Relaxed surfaces of Ag5Cu3Pt8 (R-3m)

Miller indices refer to the conventional cell with roughly a = 5.5 Å, c = 27.2 Å. A slab's termination, or an adsorbate's site, needn't be the most stable one. Unless it was free, the lattice is the bulk crystal's, which may come from another functional.

A (01-12) slab (10 Ag, 6 Cu and 16 Pt atoms), relaxed in RPBE with the first 16 atoms held:
32
Lattice="5.6158 0 0 0 9.8815 0 0 0 21.3885" pbc="T T F"
Pt 1.422 9.071 9.51
Pt 4.194 9.071 9.51
Ag 0 1.749 9.552
Ag 2.808 1.749 9.552
Pt 1.422 4.309 9.594
Pt 4.194 4.309 9.594
Ag 0 6.69 9.552
Cu 2.808 6.69 9.552
Ag 1.404 0.951 11.849
Ag 4.212 0.951 11.849
Cu 1.404 5.892 11.849
Cu 4.212 5.892 11.849
Pt 2.808 8.204 11.794
Pt 0 8.263 11.837
Pt 2.808 3.522 11.862
Pt 0 3.58 11.904
Ag 1.406 2.512 7.033
Ag 4.21 2.512 7.033
Pt 0 5.063 7.321
Cu 1.43 7.436 7.279
Cu 4.186 7.436 7.279
Pt 0 9.756 7.287
Pt 2.808 9.774 7.275
Pt 2.808 5.142 7.376
Pt 1.389 7.5 14.031
Pt 4.227 7.5 14.031
Pt 1.388 2.712 14.087
Pt 4.228 2.712 14.087
Cu 0 5.154 14.052
Ag 0 0.156 14.381
Ag 2.808 0.152 14.367
Ag 2.808 5.117 14.355

A (01-12) slab (10 Ag, 6 Cu and 16 Pt atoms), relaxed in RPBE with the first 16 atoms held:
32
Lattice="5.6158 0 0 0 9.8815 0 0 0 21.3885" pbc="T T F"
Ag 1.406 2.512 5.783
Ag 4.21 2.512 5.783
Cu 1.43 7.436 6.029
Cu 4.186 7.436 6.029
Pt 0 9.756 6.037
Pt 2.808 9.774 6.025
Pt 0 5.063 6.071
Pt 2.808 5.142 6.126
Ag 0 1.749 8.302
Ag 2.808 1.749 8.302
Pt 1.422 4.309 8.344
Pt 4.194 4.309 8.344
Ag 0 6.69 8.302
Cu 2.808 6.69 8.302
Pt 1.422 9.071 8.26
Pt 4.194 9.071 8.26
Pt 2.808 8.235 10.489
Pt 0 8.306 10.527
Pt 0 3.595 10.582
Pt 2.808 3.571 10.592
Cu 1.431 5.898 10.599
Cu 4.185 5.898 10.599
Ag 1.407 0.909 10.695
Ag 4.209 0.909 10.695
Pt 1.389 7.561 12.739
Pt 4.227 7.561 12.739
Pt 1.384 2.775 12.815
Pt 4.232 2.775 12.815
Cu 0 5.197 12.752
Ag 2.808 5.177 13.093
Ag 0 0.202 13.196
Ag 2.808 0.203 13.193

A (01-12) slab with O added as an adsorbate (10 Ag, 6 Cu, 1 O and 16 Pt atoms), relaxed in RPBE with the first 16 atoms held:
33
Lattice="5.6158 0 0 0 9.8815 0 0 0 21.3885" pbc="T T F"
Ag 0 0.156 5.757
Ag 2.808 0.152 5.771
Ag 2.808 5.117 5.784
Pt 1.388 2.712 6.052
Pt 4.228 2.712 6.052
Cu 0 5.154 6.086
Pt 1.389 7.5 6.108
Pt 4.227 7.5 6.108
Pt 0 3.58 8.234
Ag 1.404 0.951 8.289
Ag 4.212 0.951 8.289
Pt 2.808 3.522 8.277
Cu 1.404 5.892 8.289
Cu 4.212 5.892 8.289
Pt 2.808 8.204 8.344
Pt 0 8.263 8.302
Pt 1.414 4.275 10.481
Cu 2.813 6.665 10.549
Pt 4.189 4.282 10.564
Ag 0.012 6.674 10.595
Pt 1.427 9.054 10.586
Pt 4.193 9.072 10.559
Ag 2.804 1.785 10.682
Ag 5.61 1.796 10.672
Pt 5.531 5.039 12.84
Pt 2.835 5.107 12.768
Cu 4.152 7.489 12.774
Pt 2.814 9.814 12.825
Pt 5.593 9.796 12.805
Cu 1.414 7.597 12.972
Ag 1.388 2.466 13.17
Ag 4.194 2.492 13.174
O 1.38 5.911 13.956

A (01-12) slab with O added as an adsorbate (10 Ag, 6 Cu, 1 O and 16 Pt atoms), relaxed in RPBE with the first 16 atoms held:
33
Lattice="5.6158 0 0 0 9.8815 0 0 0 21.3885" pbc="T T F"
Ag 1.406 2.512 5.783
Ag 4.21 2.512 5.783
Cu 1.43 7.436 6.029
Cu 4.186 7.436 6.029
Pt 0 9.756 6.037
Pt 2.808 9.774 6.025
Pt 0 5.063 6.071
Pt 2.808 5.142 6.126
Ag 0 1.749 8.302
Ag 2.808 1.749 8.302
Pt 1.422 4.309 8.344
Pt 4.194 4.309 8.344
Ag 0 6.69 8.302
Cu 2.808 6.69 8.302
Pt 1.422 9.071 8.26
Pt 4.194 9.071 8.26
Pt 2.808 8.222 10.546
Pt 0 8.298 10.515
Pt 2.808 3.546 10.594
Pt 0 3.608 10.617
Cu 1.429 5.895 10.595
Cu 4.187 5.895 10.595
Ag 1.408 0.888 10.663
Ag 4.208 0.888 10.663
Pt 1.394 2.674 12.805
Pt 4.222 2.674 12.805
Pt 1.436 7.506 12.772
Pt 4.18 7.506 12.772
Cu 0 4.965 12.942
Ag 2.808 5.073 13.069
Ag 0 0.175 13.169
Ag 2.808 0.162 13.17
O 0 6.654 13.956

A (01-12) slab with O added as an adsorbate (10 Ag, 6 Cu, 1 O and 16 Pt atoms), relaxed in RPBE with the first 16 atoms held:
33
Lattice="5.6158 0 0 0 9.8815 0 0 0 21.3885" pbc="T T F"
Ag 0 0.156 5.757
Ag 2.808 0.152 5.771
Ag 2.808 5.117 5.784
Pt 1.388 2.712 6.052
Pt 4.228 2.712 6.052
Cu 0 5.154 6.086
Pt 1.389 7.5 6.108
Pt 4.227 7.5 6.108
Pt 0 3.58 8.234
Ag 1.404 0.951 8.289
Ag 4.212 0.951 8.289
Pt 2.808 3.522 8.277
Cu 1.404 5.892 8.289
Cu 4.212 5.892 8.289
Pt 2.808 8.204 8.344
Pt 0 8.263 8.302
Pt 1.414 4.244 10.516
Pt 4.199 4.246 10.511
Cu 2.812 6.659 10.523
Ag 5.607 6.654 10.535
Pt 1.421 9.035 10.543
Pt 4.192 9.054 10.624
Ag 0.004 1.742 10.736
Ag 2.802 1.738 10.744
Pt 2.816 5.119 12.713
Pt 5.6 5.068 12.787
Cu 1.433 7.35 12.759
Cu 4.186 7.372 12.79
Pt 2.854 9.689 12.912
Pt 5.57 9.673 12.898
Ag 4.215 2.554 13.169
Ag 1.412 2.694 13.28
O 1.396 0.512 14.11

A (01-12) slab with OH added as an adsorbate (10 Ag, 6 Cu, 1 H, 1 O and 16 Pt atoms), relaxed in RPBE with the first 16 atoms held:
34
Lattice="5.6158 0 0 0 9.8815 0 0 0 21.3885" pbc="T T F"
Ag 0 0.156 5.757
Ag 2.808 0.152 5.771
Ag 2.808 5.117 5.784
Pt 1.388 2.712 6.052
Pt 4.228 2.712 6.052
Cu 0 5.154 6.086
Pt 1.389 7.5 6.108
Pt 4.227 7.5 6.108
Pt 0 3.58 8.234
Ag 1.404 0.951 8.289
Ag 4.212 0.951 8.289
Pt 2.808 3.522 8.277
Cu 1.404 5.892 8.289
Cu 4.212 5.892 8.289
Pt 2.808 8.204 8.344
Pt 0 8.263 8.302
Pt 4.199 4.243 10.503
Pt 1.412 4.251 10.502
Cu 2.805 6.654 10.524
Ag 5.589 6.658 10.541
Pt 1.417 9.039 10.552
Ag 0.002 1.738 10.723
Ag 2.803 1.737 10.73
Pt 4.185 9.079 10.67
Pt 2.823 5.065 12.711
Cu 1.435 7.285 12.735
Pt 5.597 5.014 12.78
Cu 4.184 7.308 12.832
Pt 2.825 9.62 12.903
Pt 5.59 9.602 12.884
Ag 1.417 2.611 13.139
Ag 4.219 2.462 13.187
O 1.393 0.029 14.518
H 1.397 9.086 15.036

A (01-12) slab with OH added as an adsorbate (10 Ag, 6 Cu, 1 H, 1 O and 16 Pt atoms), relaxed in RPBE with the first 16 atoms held:
34
Lattice="5.6158 0 0 0 9.8815 0 0 0 21.3885" pbc="T T F"
Ag 1.406 2.512 5.783
Ag 4.21 2.512 5.783
Cu 1.43 7.436 6.029
Cu 4.186 7.436 6.029
Pt 0 9.756 6.037
Pt 2.808 9.774 6.025
Pt 0 5.063 6.071
Pt 2.808 5.142 6.126
Ag 0 1.749 8.302
Ag 2.808 1.749 8.302
Pt 1.422 4.309 8.344
Pt 4.194 4.309 8.344
Ag 0 6.69 8.302
Cu 2.808 6.69 8.302
Pt 1.422 9.071 8.26
Pt 4.194 9.071 8.26
Pt 0 8.332 10.52
Pt 2.808 8.253 10.484
Pt 2.808 3.576 10.58
Cu 1.414 5.904 10.571
Cu 4.202 5.904 10.571
Ag 1.41 0.948 10.71
Ag 4.206 0.948 10.71
Pt 0 3.554 10.687
Pt 1.363 7.58 12.726
Pt 4.252 7.58 12.726
Cu 0 5.27 12.761
Pt 1.36 2.857 12.894
Pt 4.256 2.857 12.894
Ag 2.808 5.266 12.987
Ag 2.808 0.078 13.125
Ag 0 0.228 13.189
O 2.808 2.448 14.495
H 2.808 3.223 15.084

A (01-12) slab with OH added as an adsorbate (10 Ag, 6 Cu, 1 H, 1 O and 16 Pt atoms), relaxed in RPBE with the first 16 atoms held:
34
Lattice="5.6158 0 0 0 9.8815 0 0 0 21.3885" pbc="T T F"
Ag 0 0.156 5.757
Ag 2.808 0.152 5.771
Ag 2.808 5.117 5.784
Pt 1.388 2.712 6.052
Pt 4.228 2.712 6.052
Cu 0 5.154 6.086
Pt 1.389 7.5 6.108
Pt 4.227 7.5 6.108
Pt 0 3.58 8.234
Ag 1.404 0.951 8.289
Ag 4.212 0.951 8.289
Pt 2.808 3.522 8.277
Cu 1.404 5.892 8.289
Cu 4.212 5.892 8.289
Pt 2.808 8.204 8.344
Pt 0 8.263 8.302
Pt 4.209 4.262 10.49
Cu 2.807 6.649 10.546
Pt 4.19 9.061 10.549
Pt 1.436 4.302 10.612
Ag 5.605 6.659 10.585
Pt 1.421 9.049 10.555
Ag 0.014 1.779 10.692
Ag 2.807 1.771 10.698
Cu 4.139 7.442 12.737
Pt 0.045 4.928 12.833
Pt 2.811 4.992 12.793
Cu 1.446 7.36 12.79
Pt 0.007 9.66 12.809
Pt 2.786 9.698 12.828
Ag 4.224 2.313 13.171
Ag 1.416 2.374 13.247
O 4.228 5.38 14.422
H 4.187 4.612 15.019
